Relaxed structures: Pnma GeSe(100) on Fm-3m BaO(100)

6 cells of GeSe(100) on 7 of BaO(100), with [02-1] along [01-3]; the film is strained by +4.0% and −1.4% in the plane and −0.6% along its normal. The learned potential PET-MAD placed the film on the substrate, for up to three pairs of terminations. DFT then relaxed up to 6 Å on each side of the interface, with the rest of the substrate held and the rest of the film rigid, and the same atoms of each slab alone.

The strained slab of Pnma GeSe(100) alone (60 Ge and 60 Se atoms), relaxed in r2SCAN+rVV10:
120
Lattice="3.9007 7.8013 0 -11.702 3.9007 0 0 0 38.4" pbc="T T F"
Ge -3.144 1.83 6.963
Ge -8.995 3.78 6.963
Ge 0.107 3.78 6.963
Ge -5.744 5.731 6.963
Ge -2.494 7.681 6.963
Ge -8.345 9.631 6.963
Se -5.662 2.311 7.184
Se -11.513 4.262 7.184
Se -2.411 4.262 7.184
Se -8.262 6.212 7.184
Se 0.839 6.212 7.184
Se -5.012 8.162 7.184
Se -2.749 1.345 9.42
Se -8.6 3.296 9.42
Se 0.501 3.296 9.42
Se -5.35 5.246 9.42
Se -2.099 7.197 9.42
Se -7.95 9.147 9.42
Ge -0.223 0.865 9.658
Ge -6.074 2.815 9.658
Ge -2.823 4.765 9.658
Ge -8.674 6.716 9.658
Ge 0.428 6.716 9.658
Ge -5.423 8.666 9.658
Ge -3.845 2.839 12.396
Ge -9.696 4.789 12.396
Ge -0.594 4.789 12.396
Ge -6.445 6.739 12.396
Ge 2.656 6.739 12.396
Ge -3.195 8.69 12.396
Se -1.326 2.368 12.679
Se -7.177 4.318 12.679
Se 1.924 4.318 12.679
Se -3.927 6.269 12.679
Se -0.676 8.219 12.679
Se -6.527 10.169 12.679
Se -4.252 3.342 14.876
Se -10.103 5.292 14.876
Se -1.001 5.292 14.876
Se -6.852 7.243 14.876
Se 2.249 7.243 14.876
Se -3.602 9.193 14.876
Ge -0.922 1.861 15.16
Ge -6.773 3.811 15.16
Ge -3.522 5.761 15.16
Ge -9.373 7.712 15.16
Ge -0.272 7.712 15.16
Ge -6.123 9.662 15.16
Ge -3.205 1.81 17.808
Ge -9.056 3.76 17.808
Ge 0.046 3.761 17.808
Ge -5.805 5.711 17.808
Ge -2.555 7.661 17.808
Ge -8.406 9.611 17.808
Se 0.129 0.331 18.1
Se -5.722 2.281 18.1
Se -2.471 4.232 18.1
Se -8.322 6.182 18.1
Se 0.779 6.182 18.1
Se -5.072 8.132 18.1
Se -2.797 1.304 20.29
Se -8.648 3.254 20.29
Se 0.453 3.254 20.29
Se -5.398 5.205 20.29
Se -2.147 7.155 20.29
Se -7.998 9.105 20.29
Ge -0.277 0.835 20.58
Ge -6.128 2.786 20.58
Ge -2.878 4.736 20.58
Ge -8.729 6.686 20.58
Ge 0.373 6.686 20.58
Ge -5.478 8.637 20.58
Ge -3.845 2.839 23.233
Ge -9.696 4.789 23.233
Ge -0.594 4.789 23.233
Ge -6.445 6.739 23.233
Ge 2.656 6.739 23.233
Ge -3.195 8.69 23.233
Se -1.326 2.368 23.516
Se -7.177 4.318 23.516
Se 1.924 4.318 23.516
Se -3.927 6.269 23.516
Se -0.676 8.219 23.516
Se -6.527 10.169 23.516
Se -4.252 3.342 25.713
Se -10.103 5.292 25.713
Se -1.001 5.292 25.713
Se -6.852 7.243 25.713
Se 2.249 7.243 25.713
Se -3.602 9.193 25.713
Ge -0.922 1.861 25.997
Ge -6.773 3.811 25.997
Ge -3.522 5.761 25.997
Ge -9.373 7.712 25.997
Ge -0.272 7.712 25.997
Ge -6.123 9.662 25.997
Ge -3.146 1.85 28.763
Ge -8.996 3.8 28.763
Ge 0.105 3.8 28.763
Ge -5.746 5.75 28.763
Ge -2.495 7.701 28.763
Ge -8.346 9.651 28.763
Se 0.182 0.37 29.011
Se -5.669 2.32 29.011
Se -2.419 4.27 29.011
Se -8.27 6.221 29.011
Se 0.832 6.221 29.011
Se -5.019 8.171 29.011
Se -2.735 1.332 31.222
Se -8.586 3.283 31.222
Se 0.515 3.283 31.222
Se -5.336 5.233 31.222
Se -2.085 7.183 31.222
Se -7.936 9.134 31.222
Ge -0.213 0.854 31.466
Ge -6.064 2.804 31.466
Ge -2.814 4.754 31.466
Ge -8.665 6.705 31.466
Ge 0.437 6.705 31.466
Ge -5.414 8.655 31.466
